Relaxed crystal structures

KTiTaO5 (P21/m), relaxed in r2SCAN+U:
{"group": "P2_1/m", "cell": {"a": 6.467, "b": 3.835, "c": 9.837, "beta": 91.07}, "sites": [["K", "2e", 0.6705, 0.75, 0.3601], ["Ti", "2e", 0.2539, 0.25, 0.2141], ["Ta", "2e", 0.7966, 0.25, 0.0563], ["O", "2e", 0.1446, 0.25, 0.98], ["O", "2e", 0.543, 0.25, 0.1286], ["O", "2e", 0.7489, 0.25, 0.8491], ["O", "2e", 0.9511, 0.25, 0.2223], ["O", "2e", 0.3459, 0.25, 0.3755]]}

K4Ti2Ta2O11 (R-3m), relaxed in r2SCAN+U:
{"group": "R-3m", "cell": {"a": 5.732, "c": 28.975}, "sites": [["K", "3a", 0, 0, 0], ["K", "3b", 0, 0, 0.5], ["K", "6c", 0, 0, 0.2523], ["Ti", "6c", 0, 0, 0.1062], ["Ta", "6c", 0, 0, 0.3727], ["O", "9e", 0.5, 0, 0], ["O", "18h", 0.1724, 0.8276, 0.0798], ["O", "6c", 0, 0, 0.1645]]}

NaTiTaO5 (C2/c), relaxed in r2SCAN+U:
{"group": "C2/c", "cell": {"a": 6.958, "b": 9.124, "c": 7.461, "beta": 114.26}, "sites": [["Na", "4e", 0, 0.178, 0.25], ["Ta", "4b", 0.5, 0, 0.5], ["Ti", "4e", 0, 0.1821, 0.75], ["O", "4e", 0.5, 0.0643, 0.75], ["O", "8f", 0.2013, 0.0607, 0.9131], ["O", "8f", 0.4022, 0.2003, 0.3916]]}

K4Ti2Ta2O11 (R-3m), relaxed in r2SCAN:
{"group": "R-3m", "cell": {"a": 5.731, "c": 28.982}, "sites": [["K", "3a", 0, 0, 0], ["K", "3b", 0, 0, 0.5], ["K", "6c", 0, 0, 0.2519], ["Ti", "6c", 0, 0, 0.1058], ["Ta", "6c", 0, 0, 0.3726], ["O", "9e", 0.5, 0, 0], ["O", "18h", 0.1724, 0.8276, 0.0798], ["O", "6c", 0, 0, 0.164]]}

Na4Ti2Ta2O11 (R-3m), relaxed in r2SCAN+U:
{"group": "R-3m", "cell": {"a": 5.63, "c": 27.002}, "sites": [["Na", "3a", 0, 0, 0], ["Na", "3b", 0, 0, 0.5], ["Na", "6c", 0, 0, 0.2405], ["Ti", "6c", 0, 0, 0.384], ["Ta", "6c", 0, 0, 0.1235], ["O", "6c", 0, 0, 0.321], ["O", "9d", 0.5, 0, 0.5], ["O", "18h", 0.162, 0.838, 0.0808]]}

K4Ti2Ta2O11 (Cm), relaxed in r2SCAN+U:
{"group": "Cm", "cell": {"a": 9.926, "b": 5.732, "c": 10.204, "beta": 108.87}, "sites": [["K", "2a", 0, 0, 0], ["K", "2a", 0.5132, 0, 0.5], ["K", "2a", 0.2536, 0, 0.7566], ["K", "2a", 0.749, 0, 0.2434], ["Ti", "2a", 0.1064, 0, 0.3186], ["Ti", "2a", 0.8946, 0, 0.6814], ["Ta", "2a", 0.3722, 0, 0.118], ["Ta", "2a", 0.627, 0, 0.882], ["O", "2a", 0.4989, 0, -0.002], ["O", "4b", 0.2492, 0.2492, 0.001], ["O", "2a", 0.2564, 0, 0.2438], ["O", "2a", 0.7525, 0, 0.7647], ["O", "4b", 0.9952, 0.2579, 0.2374], ["O", "4b", 0.0081, 0.2593, 0.7584], ["O", "2a", 0.1517, 0, 0.4933], ["O", "2a", 0.8234, 0, 0.5067]]}
